Relaxed point defects in VO2 (Pnma)

Each is one defect in a periodic cell, named by the atoms that it adds and removes. Nearby atoms may have rearranged, and its site needn't be the most stable one. Unless it was free, the lattice is the bulk crystal's, which may come from another functional.

One O vacancy (O47V24, net moment 26 μB), relaxed in r2SCAN:
71
Lattice="0 0 -9.6088 0 -8.5061 4.8044 -9.291 0 -4.8044" pbc="T T T"
O -9.053 -0.732 -13.346
V -6.095 -0.914 -11.791
O -7.131 -3.572 -10.188
O -7.054 -0.725 -10.228
V -8.144 -4.923 -9.301
V -8.068 -7.797 -9.167
V -7.985 -2.098 -9.145
O -2.185 -2.116 -8.978
O -9.122 -3.497 -8.608
O -9.062 -0.702 -8.622
O -9.053 -6.357 -8.541
O -4.462 -3.523 -8.208
O -4.433 -0.699 -8.195
O -4.495 -6.518 -8.002
O -6.873 -4.87 -7.804
O -6.779 -2.098 -7.768
O -6.76 -7.797 -7.649
V -3.363 -4.962 -7.568
V -3.415 -2.138 -7.594
V -6.095 -6.174 -6.986
V -5.875 -3.473 -6.72
V -5.935 -0.679 -6.741
O -2.501 -6.449 -6.577
O -2.492 -3.555 -6.589
O -2.44 -0.704 -6.6
O -4.876 -4.952 -6.188
O -4.816 -2.097 -6.115
O -0.185 -2.127 -5.87
O -0.236 -4.98 -5.83
O -7.054 -6.363 -5.423
O -7.131 -3.516 -5.384
O -7.106 -0.691 -5.357
V -1.169 -0.809 -5.305
V -1.301 -6.394 -5.169
V -1.36 -3.565 -5.143
V -8.144 -2.166 -4.497
V -7.924 -7.797 -4.442
V -7.985 -4.99 -4.34
O -2.185 -4.973 -4.173
O -2.179 -2.07 -4.215
O -2.148 -7.797 -4.148
O -9.062 -6.386 -3.818
O -9.122 -3.591 -3.804
O -4.433 -6.39 -3.391
O -4.462 -3.566 -3.404
O -4.495 -0.57 -3.198
O -6.799 -7.797 -2.978
O -6.779 -4.991 -2.964
O -6.873 -2.218 -3
V -3.415 -4.95 -2.79
V -3.363 -2.127 -2.763
V -3.383 -7.797 -2.733
V -5.935 -6.41 -1.936
V -5.875 -3.615 -1.915
O -2.44 -6.384 -1.795
O -2.492 -3.533 -1.785
O -2.501 -0.639 -1.772
O -4.876 -2.136 -1.383
O -4.813 -7.797 -1.329
O -4.816 -4.992 -1.31
O -0.185 -4.961 -1.066
O -0.219 -7.797 -1.034
O -0.236 -2.108 -1.025
O -7.106 -6.397 -0.553
V -1.169 -6.28 -0.5
V -1.301 -0.694 -0.365
V -1.36 -3.524 -0.338
O -2.141 -7.797 0.56
O -2.179 -5.019 0.589
V -3.186 -7.797 1.889
O -0.184 -7.797 3.852
